Relaxed crystal structures

GdCu5 (P6/mmm), relaxed in PBE:
{"group": "P6/mmm", "cell": {"a": 5.076, "c": 4.093}, "sites": [["Gd", "1a", 0, 0, 0], ["Cu", "2c", "1/3", "2/3", 0], ["Cu", "3g", 0.5, 0, 0.5]]}

GdCu2In (Fm-3m), relaxed in PBE:
{"group": "Fm-3m", "cell": {"a": 6.699}, "sites": [["Gd", "4a", 0, 0, 0], ["In", "4b", 0.5, 0.5, 0.5], ["Cu", "8c", 0.25, 0.25, 0.25]]}

GdCu2 (Imma), relaxed in PBE:
{"group": "Imma", "cell": {"a": 4.344, "b": 6.913, "c": 7.373}, "sites": [["Gd", "4e", 0, 0.25, 0.5418], ["Cu", "8h", 0, 0.0513, 0.1652]]}

GdNiCu2 (R-3m), relaxed in PBE:
{"group": "R-3m", "cell": {"a": 5.057, "c": 25.461}, "sites": [["Gd", "3a", 0, 0, 0], ["Gd", "6c", 0, 0, 0.141], ["Ni", "3b", 0, 0, 0.5], ["Ni", "6c", 0, 0, 0.3326], ["Cu", "18h", 0.4995, 0.5005, 0.0804]]}

Gd2Cu7 (Cmcm), relaxed in PBE:
{"group": "Cmcm", "cell": {"a": 8.708, "b": 5.102, "c": 12.756}, "sites": [["Gd", "8f", 0, 0.1767, 0.1126], ["Cu", "16h", 0.3301, 0.1636, 0.079], ["Cu", "8g", 0.2521, 0.4102, 0.25], ["Cu", "4c", 0, 0.6621, 0.25]]}

LaGdCu7 (Cmc21), relaxed in PBE:
{"group": "Cmc2_1", "cell": {"a": 8.834, "b": 5.186, "c": 12.82}, "sites": [["Gd", "4a", 0, 0.176, 0.114], ["La", "4a", 0, 0.173, 0.3919], ["Cu", "8b", 0.3243, 0.1556, 0.0825], ["Cu", "8b", 0.3311, 0.1619, 0.4226], ["Cu", "8b", 0.2522, 0.404, 0.2504], ["Cu", "4a", 0, 0.6569, 0.2478]]}

Tb2Cu5Zn2 (Cmc21), no spin, relaxed in PBE:
{"group": "Cmc2_1", "cell": {"a": 8.784, "b": 5.128, "c": 12.916}, "sites": [["Tb", "4a", 0, 0.1692, 0.114], ["Tb", "4a", 0, 0.1701, 0.3809], ["Cu", "8b", 0.3321, 0.1633, 0.077], ["Zn", "8b", 0.3322, 0.1619, 0.4185], ["Cu", "8b", 0.2515, 0.4067, 0.2463], ["Cu", "4a", 0, 0.6554, 0.2432]]}

Gd2NiCu3 (Pmc21), relaxed in PBE:
{"group": "Pmc2_1", "cell": {"a": 4.227, "b": 7.422, "c": 6.902}, "sites": [["Gd", "2a", 0, 0.5511, 0.2613], ["Gd", "2b", 0.5, 0.0375, 0.75], ["Ni", "2a", 0, 0.159, 0.0446], ["Cu", "2a", 0, 0.166, 0.4436], ["Cu", "2b", 0.5, 0.6673, 0.5625], ["Cu", "2b", 0.5, 0.6602, 0.9555]]}

GdCu3 (Cmcm), relaxed in PBE:
{"group": "Cmcm", "cell": {"a": 4.149, "b": 9.606, "c": 6.712}, "sites": [["Gd", "4c", 0, 0.0798, 0.25], ["Cu", "4c", 0, 0.7885, 0.25], ["Cu", "8f", 0, 0.3684, 0.0616]]}

LuCu3 (Cmcm), no spin, relaxed in PBE:
{"group": "Cmcm", "cell": {"a": 3.996, "b": 9.382, "c": 6.75}, "sites": [["Lu", "4c", 0, 0.0722, 0.25], ["Cu", "4c", 0, 0.7813, 0.25], ["Cu", "8f", 0, 0.3672, 0.0604]]}

GdScCu4 (Pmma), relaxed in PBE:
{"group": "Pmma", "cell": {"a": 4.255, "b": 6.696, "c": 7.285}, "sites": [["Gd", "2e", 0.25, 0, 0.7248], ["Sc", "2f", 0.25, 0.5, 0.7864], ["Cu", "4k", 0.25, 0.2445, 0.0853], ["Cu", "4k", 0.25, 0.3086, 0.4169]]}

GdCu4In (F-43m), relaxed in PBE:
{"group": "F-43m", "cell": {"a": 7.286}, "sites": [["Gd", "4a", 0, 0, 0], ["In", "4c", 0.25, 0.25, 0.25], ["Cu", "16e", 0.6245, 0.6245, 0.6245]]}
